Relaxed structures from a DFT study of a vacancy of O at the 180° domain wall on (010) in polar orthorhombic (Pca21) Hf0.5Zr0.5O2

They can include metastable forms and reference structures, such as a clean host or a free molecule. Learned potentials proposed many of the starting structures, and made any amorphous part.

The defect with the wall at one place (Hf28O111Zr28), relaxed in r2SCAN+rVV10:
167
Lattice="5.0325 5.3034 0 -5.0325 5.3034 0 0.0008 0.0001 35.5588" pbc="T T T"
O -1.208 1.385 0.211
O -3.74 6.574 0.216
O 1.293 6.574 0.216
O -1.208 6.689 0.211
Hf 0.072 2.832 1.17
Zr -2.446 5.127 1.177
Zr 2.586 5.127 1.176
Hf 0.072 8.136 1.17
O -3.102 3.313 2.139
O 1.93 3.313 2.139
O -0.577 4.596 2.168
O -0.576 9.899 2.168
O -0.565 1.945 2.898
O -3.093 5.966 2.923
O 1.94 5.967 2.923
O -0.565 7.248 2.897
Hf 0.097 0.174 3.892
Hf 0.097 5.478 3.892
Zr -2.419 7.787 3.887
Zr 2.614 7.787 3.886
O -1.156 3.879 4.885
O -3.686 4.079 4.883
O 1.346 4.079 4.883
O -1.156 9.183 4.883
O -1.156 1.225 5.266
O 1.345 1.429 5.268
O -1.156 6.528 5.266
O 1.345 6.734 5.267
Hf 0.091 2.822 6.259
Zr -2.424 5.14 6.266
Zr 2.608 5.14 6.266
Hf 0.091 8.127 6.259
O 1.907 3.334 7.248
O -3.129 3.336 7.253
O -0.601 4.578 7.279
O -0.6 9.883 7.276
O -0.598 1.928 7.96
O -3.126 5.985 7.988
O 1.904 5.988 7.985
O -0.601 7.232 7.959
Hf 0.092 0.167 8.978
Hf 0.09 5.477 8.976
Zr -2.426 7.794 8.971
Zr 2.609 7.793 8.973
O -1.162 3.879 9.982
O -3.687 4.088 9.984
O 1.341 4.087 9.964
O -1.159 9.175 9.97
O -1.158 1.222 10.34
O 1.344 1.432 10.355
O -1.159 6.525 10.351
O 1.346 6.74 10.355
Hf 0.091 2.828 11.343
Zr -2.426 5.149 11.36
Zr 2.61 5.139 11.353
Hf 0.086 8.124 11.353
O 1.902 3.336 12.318
O -0.59 9.888 12.348
O -3.131 3.344 12.358
O -0.604 4.576 12.373
O -0.617 1.92 13.031
O -0.575 7.22 13.049
O -3.118 5.994 13.102
O 1.918 5.976 13.085
Zr 2.623 7.793 14.047
Hf 0.109 0.173 14.055
Hf 0.081 5.485 14.063
Zr -2.454 7.811 14.067
O -1.145 3.862 15.058
O -3.681 4.128 15.092
O 1.35 4.071 15.059
O -1.144 9.183 15.065
O -1.212 6.534 15.435
O 1.358 6.738 15.44
O -1.063 1.221 15.466
Hf 0.116 2.8 16.416
Zr 2.631 5.123 16.438
Hf 0.093 8.129 16.436
Zr -2.394 5.108 16.459
O -3.116 3.309 17.434
O 1.951 3.291 17.388
O -0.544 4.567 17.437
O -0.596 9.861 17.466
O -0.579 1.92 18.139
O -3.132 5.986 18.139
O -0.58 7.21 18.131
O 1.936 5.958 18.165
Zr -2.404 7.781 19.14
Zr 2.627 7.775 19.146
Hf 0.102 0.166 19.155
Hf 0.114 5.462 19.153
O -1.14 3.868 20.139
O -3.671 4.074 20.141
O 1.364 4.064 20.135
O -1.141 9.169 20.146
O -1.14 1.218 20.534
O -1.142 6.521 20.521
O -3.669 6.72 20.523
O 1.36 6.716 20.526
Hf 0.111 2.815 21.516
Zr -2.404 5.126 21.522
Zr 2.627 5.122 21.526
Hf 0.112 8.12 21.517
O -3.079 3.306 22.484
O 1.951 3.306 22.485
O -0.55 4.588 22.508
O -0.553 9.89 22.513
O -0.565 1.937 23.241
O -0.566 7.239 23.239
O -3.091 5.956 23.269
O 1.942 5.956 23.27
Hf 0.081 0.174 24.239
Hf 0.081 5.477 24.238
Zr -2.437 7.771 24.235
Zr 2.596 7.772 24.234
O 1.3 3.916 25.193
O -1.2 4.032 25.195
O 1.301 9.219 25.193
O -1.201 9.335 25.196
O -1.173 1.265 25.626
O -1.173 6.568 25.625
O -3.704 6.684 25.623
O 1.328 6.684 25.622
Hf 0.047 2.827 26.58
Zr -2.467 5.121 26.587
Zr 2.565 5.121 26.587
Hf 0.047 8.131 26.58
O -1.816 3.305 27.547
O -1.816 8.609 27.547
O -4.342 4.592 27.576
O 0.691 4.592 27.576
O 0.68 1.94 28.309
O -1.825 5.96 28.335
O 3.207 5.96 28.335
O 0.68 7.243 28.31
Hf 0.02 0.17 29.303
Hf 0.02 5.473 29.303
Zr -2.497 7.78 29.297
Zr 2.536 7.78 29.297
O 1.271 3.88 30.286
O -1.231 4.067 30.285
O 3.802 4.067 30.285
O 1.271 9.183 30.286
O -1.23 1.415 30.682
O -3.761 6.532 30.68
O 1.271 6.532 30.681
O -1.23 6.718 30.682
Hf 0.018 2.823 31.665
Zr -2.498 5.129 31.672
Zr 2.534 5.129 31.672
Hf 0.018 8.127 31.665
O -1.827 3.31 32.632
O -1.828 8.614 32.632
O -4.356 4.595 32.657
O 0.676 4.595 32.657
O 0.687 1.943 33.391
O -1.82 5.961 33.419
O 3.212 5.961 33.419
O 0.687 7.247 33.391
Hf 0.041 0.18 34.387
Hf 0.041 5.484 34.387
Zr -2.473 7.778 34.382
Zr 2.559 7.778 34.382
O -1.179 3.922 35.341
O -3.711 4.038 35.344
O 1.322 4.038 35.344
O -1.179 9.225 35.341
